Relaxed structures from a DFT study of C on Cl's site in free-standing monolayer BiOCl

They can include metastable forms and reference structures, such as a clean host or a free molecule. Learned potentials proposed many of the starting structures, and made any amorphous part.

A slab (Bi50CCl49O50, charge -2, net moment 1 μB), relaxed in r2SCAN+rVV10:
150
Lattice="19.2536 0 0 0 19.2536 0 0 0 21" pbc="T T F"
Cl 0.006 0.004 7.791
Cl 3.868 0.016 7.793
Cl 7.757 0.022 7.781
Cl 11.543 0.003 7.826
Cl 3.847 3.845 7.794
Cl 0.019 3.862 7.793
Cl 7.733 3.874 7.808
Cl 11.55 3.86 7.824
Cl 15.335 3.852 7.786
Cl 3.872 7.733 7.808
Cl 7.703 7.704 7.817
Cl 11.548 7.704 7.809
Cl 15.384 7.72 7.824
Cl 0.023 7.755 7.781
Cl 0.004 11.544 7.826
Cl 7.704 11.546 7.81
Cl 11.544 11.543 7.805
Cl 15.399 11.543 7.809
Cl 3.859 11.55 7.825
Cl -0.001 15.33 7.784
Cl 3.854 15.335 7.786
Cl 7.722 15.381 7.824
Cl 11.544 15.397 7.809
Cl 15.377 15.377 7.817
Cl 15.33 19.251 7.784
Bi 1.921 1.924 9.166
Bi 5.804 1.888 9.223
Bi 9.632 1.92 9.239
Bi 13.492 1.926 9.238
Bi 17.306 1.935 9.249
Bi 1.89 5.806 9.223
Bi 5.763 5.761 9.23
Bi 9.638 5.774 9.227
Bi 13.497 5.777 9.235
Bi 1.922 9.632 9.239
Bi 5.776 9.637 9.227
Bi 9.629 9.629 9.227
Bi 13.485 9.62 9.227
Bi 17.329 9.614 9.236
Bi 1.927 13.491 9.237
Bi 5.777 13.497 9.236
Bi 9.621 13.484 9.227
Bi 13.477 13.477 9.225
Bi 17.327 13.484 9.226
Bi 1.934 17.307 9.25
Bi 9.614 17.329 9.236
Bi 13.485 17.326 9.226
Bi 17.38 5.717 9.281
Bi 5.716 17.379 9.28
Bi 17.378 17.378 9.255
O 5.857 0.02 10.445
O 17.248 0.011 10.442
O 3.871 1.946 10.441
O 1.947 3.87 10.44
O 0.022 5.856 10.445
O 0.011 17.247 10.441
O 9.616 0 10.494
O 11.555 1.927 10.505
O 15.383 1.925 10.511
O 19.239 1.922 10.451
O 7.717 1.95 10.502
O 17.256 3.838 10.458
O 5.792 3.851 10.484
O 9.637 3.865 10.498
O 13.489 3.862 10.499
O 3.851 5.791 10.484
O 7.704 5.779 10.488
O 11.558 5.783 10.495
O 15.396 5.794 10.514
O 1.951 7.717 10.502
O 5.78 7.703 10.488
O 9.627 7.703 10.491
O 13.473 7.711 10.495
O 17.315 7.709 10.513
O 0.001 9.616 10.494
O 3.866 9.636 10.499
O 7.703 9.626 10.491
O 11.547 9.625 10.487
O 15.399 9.633 10.489
O 9.626 11.546 10.488
O 13.47 11.547 10.49
O 17.328 11.546 10.492
O 1.928 11.555 10.505
O 5.784 11.557 10.495
O 3.862 13.488 10.499
O 7.712 13.471 10.495
O 11.549 13.469 10.49
O 15.393 13.464 10.484
O 19.242 13.478 10.494
O 1.926 15.382 10.512
O 5.796 15.394 10.515
O 9.634 15.398 10.489
O 13.464 15.393 10.484
O 17.307 15.39 10.498
O 3.84 17.255 10.458
O 7.711 17.314 10.514
O 11.547 17.328 10.493
O 15.391 17.307 10.498
O 1.923 19.238 10.452
O 13.479 19.242 10.494
Bi 3.845 3.845 11.744
Bi 7.716 3.864 11.743
Bi 15.459 3.871 11.745
Bi 3.866 7.716 11.743
Bi 19.238 7.658 11.741
Bi 11.553 11.552 11.749
Bi 19.23 15.435 11.733
Bi 3.87 15.459 11.745
Bi 7.657 19.237 11.741
Bi 15.434 19.229 11.733
Bi 11.555 -0.001 11.76
Bi 11.577 3.849 11.765
Bi 7.706 7.705 11.751
Bi 11.559 7.7 11.753
Bi 15.411 7.701 11.777
Bi -0.001 11.556 11.76
Bi 3.85 11.577 11.765
Bi 7.701 11.559 11.753
Bi 15.404 11.552 11.75
Bi 7.701 15.41 11.777
Bi 11.552 15.404 11.75
Bi 15.403 15.402 11.761
Bi 0.181 0.182 11.934
Bi 3.566 0.341 11.988
Bi 0.34 3.569 11.986
C 1.829 1.83 12.578
Cl 13.441 1.92 13.176
Cl 17.394 1.902 13.219
Cl 5.72 1.958 13.21
Cl 9.64 1.95 13.173
Cl 1.957 5.717 13.21
Cl 5.788 5.789 13.174
Cl 9.627 5.79 13.173
Cl 13.454 5.803 13.181
Cl 17.276 5.841 13.173
Cl 1.95 9.639 13.173
Cl 5.788 9.625 13.172
Cl 9.623 9.621 13.173
Cl 13.461 9.638 13.178
Cl 17.314 9.642 13.175
Cl 1.921 13.441 13.177
Cl 17.305 13.449 13.17
Cl 5.804 13.452 13.181
Cl 9.64 13.458 13.178
Cl 13.461 13.459 13.173
Cl 17.248 17.248 13.184
Cl 5.845 17.276 13.174
Cl 9.645 17.313 13.175
Cl 13.45 17.305 13.17
Cl 1.903 17.391 13.219

A slab (Bi50CCl49O50, charge -2, net moment 1 μB), relaxed in r2SCAN+rVV10:
150
Lattice="19.2536 0 0 0 19.2536 0 0 0 21" pbc="T T F"
Cl 0.001 0.001 7.783
Cl 3.854 0.001 7.784
Cl 7.765 -0.001 7.798
Cl 0.003 3.85 7.783
Cl 3.849 3.851 7.784
Cl 7.76 3.86 7.803
Cl 11.551 3.858 7.839
Cl 15.34 3.856 7.801
Cl 7.717 7.719 7.839
Cl 11.552 7.707 7.828
Cl 15.384 7.719 7.839
Cl 3.855 7.761 7.803
Cl 19.249 7.762 7.8
Cl 3.856 11.552 7.84
Cl 7.706 11.551 7.828
Cl 11.552 11.551 7.826
Cl 15.398 11.551 7.828
Cl 19.249 11.551 7.84
Cl 3.855 15.338 7.8
Cl 19.248 15.339 7.8
Cl 7.721 15.384 7.839
Cl 11.552 15.399 7.828
Cl 15.383 15.385 7.838
Cl 11.551 19.25 7.84
Cl 15.338 19.251 7.8
Bi 1.923 1.928 9.128
Bi 5.812 1.923 9.232
Bi 17.29 1.929 9.234
Bi 1.924 5.818 9.23
Bi 9.62 5.776 9.246
Bi 13.486 5.777 9.247
Bi 5.776 9.623 9.246
Bi 9.623 9.624 9.245
Bi 13.482 9.624 9.244
Bi 17.329 9.622 9.246
Bi 5.775 13.489 9.247
Bi 9.622 13.483 9.245
Bi 13.481 13.483 9.244
Bi 17.329 13.489 9.246
Bi 1.927 17.296 9.237
Bi 9.618 17.331 9.246
Bi 13.485 17.331 9.245
Bi 9.626 1.927 9.253
Bi 13.479 1.928 9.252
Bi 5.727 5.727 9.276
Bi 17.381 5.727 9.279
Bi 1.926 9.631 9.252
Bi 1.925 13.484 9.253
Bi 5.722 17.383 9.28
Bi 17.381 17.383 9.277
O 3.868 1.929 10.417
O 19.238 1.928 10.418
O 1.927 3.87 10.415
O 1.925 19.239 10.42
O 5.835 0.023 10.463
O 17.271 0.023 10.464
O 7.72 1.93 10.514
O 11.552 1.927 10.52
O 15.384 1.928 10.514
O 5.823 3.832 10.471
O 17.275 3.831 10.468
O 9.623 3.862 10.512
O 13.482 3.861 10.511
O 0.023 5.832 10.466
O 3.829 5.826 10.47
O 7.703 5.786 10.515
O 11.553 5.781 10.51
O 15.4 5.787 10.517
O 1.927 7.722 10.513
O 5.784 7.705 10.515
O 9.63 7.706 10.509
O 13.474 7.707 10.509
O 17.319 7.706 10.517
O 3.859 9.625 10.511
O 7.705 9.631 10.508
O 11.552 9.629 10.507
O 15.399 9.632 10.508
O 19.245 9.624 10.511
O 1.925 11.554 10.521
O 5.779 11.554 10.51
O 9.629 11.552 10.507
O 13.475 11.552 10.507
O 17.325 11.553 10.51
O 3.86 13.485 10.512
O 7.707 13.474 10.508
O 11.552 13.476 10.507
O 15.398 13.474 10.507
O 19.244 13.484 10.511
O 1.925 15.386 10.516
O 5.788 15.4 10.518
O 9.631 15.399 10.507
O 13.473 15.4 10.507
O 17.317 15.4 10.516
O 0.019 17.273 10.465
O 3.831 17.271 10.465
O 7.706 17.319 10.518
O 11.551 17.327 10.51
O 15.398 17.32 10.516
O 9.621 19.247 10.511
O 13.481 19.247 10.511
Bi 3.869 7.672 11.75
Bi 19.238 7.669 11.749
Bi 3.869 15.445 11.75
Bi 19.235 15.444 11.75
Bi 7.663 19.237 11.749
Bi 15.439 19.238 11.748
Bi 11.552 0.002 11.778
Bi 7.668 3.869 11.75
Bi 11.554 3.853 11.779
Bi 15.441 3.872 11.75
Bi 7.698 7.7 11.78
Bi 11.553 7.7 11.769
Bi 15.408 7.701 11.781
Bi -0.001 11.557 11.778
Bi 3.851 11.557 11.779
Bi 7.699 11.555 11.769
Bi 11.552 11.553 11.766
Bi 15.405 11.555 11.768
Bi 7.698 15.409 11.783
Bi 11.552 15.407 11.768
Bi 15.406 15.409 11.78
Bi 0.215 0.224 11.899
Bi 3.622 0.239 11.907
Bi 0.224 3.639 11.895
Bi 3.653 3.66 11.874
C 1.923 1.926 12.513
Cl 5.684 1.933 13.215
Cl 9.647 1.929 13.187
Cl 13.455 1.926 13.187
Cl 17.422 1.927 13.216
Cl 1.928 5.685 13.215
Cl 5.813 5.817 13.182
Cl 9.638 5.794 13.188
Cl 13.464 5.794 13.189
Cl 17.286 5.819 13.181
Cl 1.926 9.647 13.188
Cl 5.791 9.638 13.188
Cl 9.633 9.634 13.192
Cl 13.469 9.636 13.192
Cl 17.312 9.639 13.189
Cl 1.925 13.455 13.188
Cl 5.795 13.463 13.189
Cl 9.636 13.468 13.192
Cl 13.469 13.469 13.191
Cl 17.311 13.463 13.188
Cl 5.824 17.284 13.181
Cl 9.641 17.312 13.188
Cl 13.463 17.313 13.188
Cl 17.282 17.283 13.181
Cl 1.924 17.421 13.217

A slab (Bi50CCl49O50, charge -2, net moment 1 μB), relaxed in HSE06:
150
Lattice="19.2772 0 0 0 19.2772 0 0 0 21" pbc="T T F"
Cl 0.003 0.003 7.792
Cl 3.88 0.018 7.796
Cl 7.77 0.042 7.76
Cl 11.556 0.009 7.808
Cl 15.337 0.003 7.765
Cl 3.839 3.838 7.796
Cl 0.019 3.879 7.795
Cl 7.739 3.882 7.794
Cl 11.565 3.866 7.807
Cl 15.349 3.852 7.766
Cl 3.882 7.739 7.794
Cl 7.709 7.71 7.791
Cl 11.561 7.712 7.785
Cl 15.395 7.74 7.802
Cl 0.043 7.769 7.76
Cl 0.009 11.557 7.808
Cl 3.866 11.566 7.807
Cl 7.711 11.561 7.786
Cl 11.555 11.555 7.779
Cl 15.419 11.557 7.785
Cl 0.003 15.338 7.764
Cl 3.854 15.349 7.766
Cl 7.74 15.396 7.802
Cl 11.556 15.419 7.785
Cl 15.387 15.388 7.794
Bi 1.932 1.931 9.201
Bi 5.813 1.881 9.23
Bi 9.643 1.921 9.231
Bi 13.514 1.93 9.229
Bi 1.881 5.813 9.23
Bi 5.787 5.788 9.214
Bi 9.657 5.784 9.218
Bi 13.512 5.79 9.228
Bi 1.921 9.644 9.231
Bi 9.646 9.646 9.218
Bi 13.503 9.633 9.216
Bi 17.346 9.63 9.229
Bi 5.784 9.658 9.218
Bi 1.93 13.515 9.23
Bi 5.789 13.513 9.228
Bi 9.633 13.503 9.217
Bi 13.493 13.494 9.214
Bi 17.346 13.501 9.216
Bi 9.629 17.346 9.229
Bi 13.5 17.346 9.216
Bi 17.403 17.403 9.247
Bi 17.332 1.939 9.263
Bi 17.401 5.718 9.274
Bi 1.938 17.332 9.264
Bi 5.718 17.401 9.274
O 5.892 0.013 10.421
O 17.243 0.002 10.419
O 17.249 3.854 10.435
O 0.013 5.891 10.421
O 0.002 17.243 10.42
O 3.854 17.249 10.435
O 9.626 0.003 10.479
O 11.57 1.931 10.492
O 15.4 1.928 10.505
O 19.262 1.925 10.476
O 3.877 1.954 10.464
O 7.728 1.961 10.493
O 1.955 3.876 10.464
O 5.801 3.871 10.478
O 9.651 3.874 10.485
O 13.508 3.87 10.485
O 3.871 5.801 10.478
O 7.718 5.79 10.471
O 11.574 5.793 10.478
O 15.407 5.809 10.506
O 1.961 7.727 10.492
O 5.789 7.718 10.472
O 9.639 7.715 10.473
O 13.485 7.726 10.477
O 17.331 7.729 10.505
O 0.002 9.626 10.479
O 7.714 9.64 10.473
O 11.559 9.638 10.47
O 3.874 9.651 10.485
O 15.416 9.651 10.47
O 1.931 11.571 10.491
O 5.793 11.575 10.479
O 9.639 11.559 10.47
O 13.483 11.562 10.473
O 17.351 11.56 10.476
O 3.87 13.509 10.486
O 7.726 13.485 10.477
O 11.562 13.483 10.473
O 15.409 13.475 10.464
O 19.264 13.496 10.479
O 1.928 15.401 10.506
O 5.81 15.407 10.506
O 9.651 15.416 10.47
O 13.475 15.409 10.464
O 17.322 15.401 10.486
O 7.729 17.331 10.506
O 15.401 17.322 10.486
O 11.56 17.351 10.476
O 1.925 19.262 10.477
O 13.495 19.264 10.479
Bi 11.571 0.001 11.737
Bi 3.913 3.913 11.714
Bi 7.749 3.873 11.722
Bi 11.598 3.852 11.745
Bi 15.474 3.885 11.721
Bi 3.874 7.749 11.722
Bi 7.724 7.724 11.724
Bi 11.577 7.714 11.729
Bi 19.25 7.67 11.718
Bi 0.001 11.571 11.736
Bi 3.852 11.599 11.745
Bi 7.714 11.578 11.729
Bi 11.569 11.569 11.725
Bi 15.422 11.568 11.725
Bi 11.567 15.422 11.726
Bi 15.421 15.422 11.738
Bi 19.244 15.446 11.71
Bi 3.885 15.474 11.721
Bi 15.446 19.245 11.709
Bi 7.67 19.25 11.719
Bi 15.431 7.713 11.758
Bi 7.712 15.431 11.759
Bi 0.176 0.178 11.958
Bi 3.54 0.391 12.029
Bi 0.39 3.541 12.028
C 1.785 1.786 12.617
Cl 13.441 1.924 13.172
Cl 17.435 1.89 13.239
Cl 5.707 1.97 13.226
Cl 9.656 1.962 13.166
Cl 1.971 5.706 13.227
Cl 5.791 5.791 13.171
Cl 9.635 5.794 13.163
Cl 13.46 5.814 13.174
Cl 17.274 5.881 13.177
Cl 5.794 9.635 13.163
Cl 9.628 9.628 13.164
Cl 1.962 9.657 13.166
Cl 13.471 9.653 13.168
Cl 17.332 9.662 13.167
Cl 1.924 13.442 13.172
Cl 5.815 13.461 13.174
Cl 9.653 13.47 13.168
Cl 13.471 13.472 13.163
Cl 17.323 13.458 13.16
Cl 17.241 17.241 13.186
Cl 5.881 17.273 13.177
Cl 9.662 17.332 13.167
Cl 13.457 17.323 13.16
Cl 1.89 17.437 13.24

A slab (Bi50CCl49O50, charge -2, net moment 1 μB), relaxed in HSE06:
150
Lattice="19.2772 0 0 0 19.2772 0 0 0 21" pbc="T T F"
Cl 0.003 0.003 7.772
Cl 3.855 0.003 7.772
Cl 7.78 0.006 7.777
Cl 15.351 0.003 7.779
Cl 0.004 3.852 7.771
Cl 3.849 3.85 7.771
Cl 7.774 3.857 7.783
Cl 11.565 3.862 7.822
Cl 15.352 3.852 7.779
Cl 7.732 7.732 7.818
Cl 11.565 7.715 7.806
Cl 15.396 7.735 7.817
Cl 0.003 7.777 7.778
Cl 3.854 7.774 7.782
Cl 3.861 11.565 7.822
Cl 7.714 11.564 7.805
Cl 11.565 11.564 7.802
Cl 15.418 11.565 7.805
Cl 19.272 11.565 7.822
Cl 0.002 15.351 7.78
Cl 3.853 15.35 7.778
Cl 7.737 15.395 7.817
Cl 11.566 15.417 7.805
Cl 15.396 15.396 7.817
Cl 11.565 19.273 7.823
Bi 1.927 1.93 9.124
Bi 5.83 1.925 9.231
Bi 9.638 1.928 9.247
Bi 13.498 1.929 9.246
Bi 17.305 1.931 9.233
Bi 1.926 5.833 9.229
Bi 9.635 5.785 9.239
Bi 13.5 5.786 9.239
Bi 1.928 9.64 9.247
Bi 5.785 9.636 9.238
Bi 9.635 9.635 9.235
Bi 13.498 9.635 9.235
Bi 17.348 9.635 9.239
Bi 1.928 13.5 9.246
Bi 5.785 13.501 9.239
Bi 9.634 13.498 9.235
Bi 13.497 13.498 9.235
Bi 17.347 13.501 9.238
Bi 1.929 17.307 9.235
Bi 9.633 17.348 9.239
Bi 13.499 17.348 9.238
Bi 5.731 5.73 9.271
Bi 17.406 5.729 9.273
Bi 5.726 17.407 9.272
Bi 17.405 17.407 9.271
O 5.861 0.017 10.441
O 17.276 0.017 10.444
O 3.874 1.931 10.415
O 19.26 1.93 10.417
O 17.277 3.841 10.446
O 1.93 3.875 10.413
O 0.017 5.857 10.444
O 0.015 17.276 10.444
O 3.841 17.274 10.443
O 1.928 19.261 10.418
O 7.731 1.932 10.502
O 11.566 1.928 10.509
O 15.401 1.929 10.503
O 5.846 3.84 10.452
O 9.635 3.868 10.498
O 13.5 3.867 10.498
O 3.838 5.846 10.452
O 7.716 5.794 10.503
O 11.567 5.789 10.494
O 15.414 5.797 10.505
O 1.93 7.732 10.501
O 5.793 7.717 10.504
O 9.643 7.716 10.492
O 13.488 7.718 10.491
O 17.337 7.719 10.505
O 3.866 9.635 10.497
O 7.716 9.644 10.491
O 11.566 9.641 10.49
O 15.416 9.645 10.49
O 19.267 9.633 10.497
O 1.928 11.567 10.508
O 5.788 11.567 10.493
O 9.641 11.565 10.491
O 13.49 11.566 10.491
O 17.346 11.566 10.493
O 3.866 13.501 10.497
O 7.718 13.487 10.491
O 11.566 13.49 10.491
O 15.415 13.487 10.49
O 19.266 13.5 10.497
O 1.928 15.402 10.504
O 5.798 15.413 10.506
O 9.646 15.415 10.49
O 13.487 15.415 10.49
O 17.336 15.414 10.505
O 7.72 17.336 10.506
O 11.566 17.346 10.493
O 15.413 17.337 10.505
O 9.632 19.268 10.496
O 13.499 19.267 10.497
Bi 7.683 3.882 11.724
Bi 15.457 3.885 11.723
Bi 3.882 7.684 11.724
Bi 11.567 7.71 11.745
Bi 19.251 7.681 11.722
Bi 7.711 11.568 11.744
Bi 11.566 11.566 11.741
Bi 15.422 11.567 11.744
Bi 11.566 15.422 11.744
Bi 3.884 15.458 11.723
Bi 19.249 15.456 11.723
Bi 7.678 19.25 11.722
Bi 15.454 19.25 11.722
Bi 11.567 0.002 11.759
Bi 11.569 3.855 11.759
Bi 7.709 7.71 11.759
Bi 15.425 7.71 11.761
Bi 0.001 11.569 11.759
Bi 3.854 11.57 11.759
Bi 7.709 15.425 11.761
Bi 15.424 15.425 11.759
Bi 0.23 0.235 11.895
Bi 3.612 0.253 11.904
Bi 0.245 3.623 11.895
Bi 3.648 3.651 11.868
C 1.926 1.928 12.501
Cl 5.646 1.936 13.227
Cl 9.671 1.931 13.181
Cl 13.458 1.927 13.181
Cl 17.489 1.928 13.229
Cl 1.933 5.646 13.226
Cl 5.835 5.836 13.178
Cl 9.653 5.803 13.179
Cl 13.476 5.804 13.18
Cl 17.291 5.842 13.178
Cl 9.646 9.645 13.181
Cl 13.484 9.648 13.182
Cl 1.93 9.669 13.181
Cl 5.801 9.652 13.179
Cl 17.33 9.654 13.179
Cl 1.927 13.458 13.182
Cl 5.805 13.475 13.18
Cl 9.649 13.482 13.181
Cl 13.484 13.483 13.181
Cl 17.329 13.475 13.179
Cl 5.847 17.288 13.178
Cl 9.656 17.329 13.179
Cl 13.476 17.33 13.178
Cl 17.288 17.288 13.179
Cl 1.926 17.489 13.229

A slab (Bi50CCl49O50, net moment 1 μB), relaxed in r2SCAN+rVV10:
150
Lattice="19.2536 0 0 0 19.2536 0 0 0 21" pbc="T T F"
Cl 7.71 0.03 7.422
Cl 11.549 0.027 7.426
Cl 3.841 0.094 7.429
Cl 15.405 0.09 7.398
Cl 7.697 3.865 7.435
Cl 11.561 3.864 7.433
Cl 7.686 7.685 7.43
Cl 11.566 7.689 7.433
Cl 15.434 7.682 7.448
Cl 0.007 11.545 7.446
Cl 3.853 11.54 7.437
Cl 7.699 11.532 7.425
Cl 11.549 11.525 7.424
Cl 15.409 11.531 7.435
Cl 0.015 15.367 7.403
Cl 3.871 15.397 7.43
Cl 7.708 15.407 7.42
Cl 11.541 15.398 7.417
Cl 15.369 15.373 7.423
Cl 19.239 19.245 7.44
Cl 3.782 3.809 7.457
Cl 15.459 3.84 7.458
Cl 0.016 3.859 7.48
Cl 0.009 7.684 7.464
Cl 3.835 7.677 7.454
Bi 2.008 1.949 8.835
Bi 5.806 1.912 8.821
Bi 9.639 1.929 8.815
Bi 13.474 1.921 8.821
Bi 17.278 1.884 8.833
Bi 5.803 5.804 8.824
Bi 9.641 5.781 8.82
Bi 13.485 5.781 8.833
Bi 17.334 5.78 8.843
Bi 1.926 9.646 8.836
Bi 5.775 9.642 8.821
Bi 9.632 9.628 8.816
Bi 13.485 9.631 8.821
Bi 17.336 9.64 8.835
Bi 1.918 13.505 8.829
Bi 5.77 13.485 8.812
Bi 9.627 13.472 8.808
Bi 13.483 13.474 8.81
Bi 17.333 13.495 8.829
Bi 1.884 17.344 8.843
Bi 5.774 17.317 8.817
Bi 9.629 17.327 8.806
Bi 13.476 17.305 8.814
Bi 17.35 17.335 8.83
Bi 1.916 5.78 8.856
O 19.247 17.279 10.018
O 17.178 19.222 10.03
O 1.991 0.015 10.091
O 5.798 0.01 10.07
O 9.632 0.004 10.075
O 13.481 0.005 10.071
O 7.715 1.939 10.09
O 11.553 1.933 10.088
O 3.868 1.95 10.095
O 15.401 1.96 10.09
O 1.909 3.841 10.147
O 17.381 3.841 10.138
O 5.784 3.866 10.101
O 9.635 3.863 10.087
O 13.477 3.861 10.1
O 0.004 5.787 10.141
O 3.86 5.768 10.109
O 7.704 5.783 10.084
O 11.56 5.785 10.085
O 15.419 5.767 10.103
O 1.928 7.71 10.111
O 5.773 7.7 10.09
O 9.628 7.701 10.09
O 13.493 7.698 10.093
O 17.34 7.709 10.107
O 0.007 9.644 10.106
O 3.853 9.633 10.097
O 7.7 9.619 10.082
O 11.556 9.616 10.079
O 15.411 9.628 10.094
O 9.625 11.539 10.075
O 13.474 11.542 10.084
O 1.928 11.566 10.096
O 5.782 11.552 10.082
O 17.335 11.563 10.096
O 0.002 13.506 10.093
O 3.863 13.479 10.084
O 7.709 13.471 10.077
O 11.54 13.46 10.077
O 15.392 13.465 10.077
O 1.947 15.415 10.095
O 5.796 15.406 10.07
O 9.629 15.403 10.064
O 13.447 15.386 10.065
O 17.305 15.401 10.099
O 3.877 17.327 10.085
O 7.707 17.332 10.074
O 11.554 17.331 10.074
O 15.356 17.289 10.093
Bi 0.053 0.476 11.284
Bi 3.929 3.903 11.341
Bi 7.704 11.558 11.346
Bi 11.553 11.553 11.346
Bi 7.705 15.401 11.338
Bi 11.551 15.393 11.338
Bi 7.713 19.249 11.346
Bi 11.557 19.249 11.342
Bi 15.387 3.842 11.368
Bi 7.734 3.854 11.358
Bi 11.562 3.852 11.361
Bi 19.223 3.961 11.416
Bi 3.855 7.735 11.366
Bi 7.713 7.714 11.353
Bi 11.557 7.707 11.354
Bi 15.408 7.714 11.359
Bi 0.005 7.765 11.384
Bi 0.003 11.613 11.362
Bi 3.853 11.583 11.357
Bi 15.404 11.567 11.354
Bi 3.843 15.423 11.362
Bi 15.404 15.405 11.369
Bi 19.242 15.515 11.35
Bi 3.869 19.231 11.37
Bi 15.4 19.202 11.351
C 1.927 1.636 12.681
Cl 9.63 1.934 12.738
Cl 13.457 1.957 12.741
Cl 9.625 5.781 12.745
Cl 13.482 5.776 12.749
Cl 5.778 9.616 12.743
Cl 9.623 9.612 12.739
Cl 13.479 9.615 12.741
Cl 1.955 13.474 12.74
Cl 5.802 13.468 12.736
Cl 9.624 13.465 12.731
Cl 13.445 13.451 12.738
Cl 17.31 13.464 12.741
Cl 2.018 17.309 12.726
Cl 5.817 17.323 12.744
Cl 9.63 17.336 12.725
Cl 13.44 17.31 12.74
Cl 17.232 17.263 12.719
Cl 5.789 1.932 12.751
Cl 17.305 1.924 12.805
Cl 1.915 5.777 12.773
Cl 5.764 5.76 12.754
Cl 17.357 5.775 12.78
Cl 1.937 9.63 12.756
Cl 17.332 9.63 12.754
O 1.833 2.337 13.602

A slab (Bi50CCl49O50, net moment 1 μB), relaxed in HSE06:
150
Lattice="19.2772 0 0 0 19.2772 0 0 0 21" pbc="T T F"
Cl 7.702 0.029 6.624
Cl 11.554 0.02 6.64
Cl 15.331 0.006 6.614
Cl 3.821 0.142 6.579
Cl 3.783 3.804 6.604
Cl 7.703 3.859 6.625
Cl 11.576 3.861 6.645
Cl 3.841 7.691 6.641
Cl 7.687 7.686 6.625
Cl 11.565 7.697 6.637
Cl 3.861 11.549 6.628
Cl 7.696 11.542 6.623
Cl 11.534 11.531 6.627
Cl 15.415 11.533 6.636
Cl 0.001 11.553 6.641
Cl 0.024 15.362 6.581
Cl 3.882 15.419 6.625
Cl 7.693 15.444 6.615
Cl 11.525 15.406 6.622
Cl 15.343 15.363 6.622
Cl 19.222 19.245 6.639
Cl 15.433 3.893 6.684
Cl 19.264 3.866 6.683
Cl 0.005 7.704 6.655
Cl 15.439 7.695 6.652
Bi 2.112 1.971 7.947
Bi 5.86 1.927 8.014
Bi 9.69 1.927 8.029
Bi 13.562 1.904 8.042
Bi 5.825 5.826 8.026
Bi 9.665 5.781 8.035
Bi 13.51 5.769 8.045
Bi 9.639 9.635 8.028
Bi 13.486 9.634 8.039
Bi 17.342 9.644 8.04
Bi 1.922 9.659 8.035
Bi 5.781 9.657 8.023
Bi 1.904 13.525 8.027
Bi 5.76 13.497 8.017
Bi 9.631 13.479 8.024
Bi 13.484 13.484 8.027
Bi 17.337 13.498 8.042
Bi 5.796 17.31 8.009
Bi 9.646 17.345 8.024
Bi 13.49 17.317 8.025
Bi 17.333 17.339 8.04
Bi 1.822 17.378 8.035
Bi 17.442 1.852 8.149
Bi 1.907 5.801 8.052
Bi 17.333 5.772 8.051
O 1.963 0.059 9.236
O 19.248 17.247 9.187
O 17.147 19.172 9.234
O 5.775 0.012 9.272
O 9.645 0.002 9.287
O 7.723 1.931 9.286
O 11.576 1.927 9.296
O 3.87 1.97 9.255
O 15.447 1.952 9.334
O 1.897 3.845 9.315
O 5.797 3.871 9.286
O 9.647 3.858 9.29
O 13.504 3.861 9.317
O 0.013 5.815 9.33
O 3.858 5.771 9.293
O 7.712 5.788 9.282
O 11.57 5.784 9.297
O 15.43 5.783 9.314
O 1.932 7.722 9.304
O 5.774 7.704 9.286
O 9.635 7.703 9.296
O 13.499 7.711 9.306
O 17.354 7.723 9.314
O 3.857 9.641 9.292
O 7.7 9.623 9.286
O 11.554 9.623 9.288
O 15.42 9.637 9.297
O 0.001 9.655 9.3
O 9.616 11.548 9.279
O 13.47 11.546 9.299
O 1.926 11.577 9.291
O 5.783 11.563 9.278
O 17.349 11.572 9.298
O 3.862 13.491 9.28
O 7.703 13.492 9.285
O 11.527 13.465 9.288
O 15.395 13.459 9.279
O 19.272 13.515 9.284
O 1.948 15.431 9.283
O 5.79 15.433 9.259
O 9.622 15.421 9.272
O 13.436 15.376 9.279
O 17.301 15.397 9.311
O 11.556 17.346 9.292
O 15.34 17.268 9.314
O 3.868 17.371 9.28
O 7.702 17.359 9.27
O 13.503 19.27 9.289
O 17.405 3.881 9.365
Bi 0.09 0.631 10.505
Bi 3.936 3.916 10.509
Bi 7.726 7.723 10.548
Bi 3.86 7.754 10.543
Bi 3.846 11.597 10.544
Bi 7.7 11.569 10.542
Bi 11.555 11.559 10.549
Bi 19.271 11.629 10.547
Bi 7.705 15.41 10.526
Bi 11.558 15.404 10.541
Bi 19.245 15.538 10.541
Bi 3.895 19.208 10.485
Bi 7.731 19.273 10.544
Bi 11.575 19.27 10.543
Bi 11.59 3.844 10.559
Bi 15.416 3.835 10.574
Bi 7.745 3.858 10.55
Bi 19.275 4.016 10.614
Bi 11.571 7.705 10.555
Bi 15.416 7.721 10.558
Bi 19.267 7.794 10.57
Bi 15.41 11.572 10.552
Bi 3.814 15.433 10.55
Bi 15.41 15.405 10.58
Bi 15.42 19.199 10.559
Cl 5.793 1.943 11.946
Cl 9.623 1.924 11.946
Cl 5.771 9.617 11.946
Cl 1.97 13.491 11.94
Cl 5.792 13.491 11.938
Cl 9.599 13.483 11.942
Cl 17.225 17.219 11.947
Cl 2.01 17.303 11.914
Cl 5.758 17.402 11.931
Cl 9.606 17.368 11.937
Cl 17.316 1.921 12.026
Cl 13.461 1.963 11.964
Cl 1.911 5.736 12.003
Cl 5.757 5.746 11.953
Cl 9.619 5.778 11.954
Cl 13.486 5.788 11.965
Cl 17.395 5.8 12.004
Cl 1.942 9.635 11.958
Cl 9.61 9.615 11.95
Cl 13.48 9.623 11.956
Cl 17.361 9.639 11.96
Cl 13.432 13.443 11.956
Cl 17.323 13.452 11.951
Cl 13.431 17.301 11.962
C 2.462 2.381 13.339
O 2.245 2.196 14.421
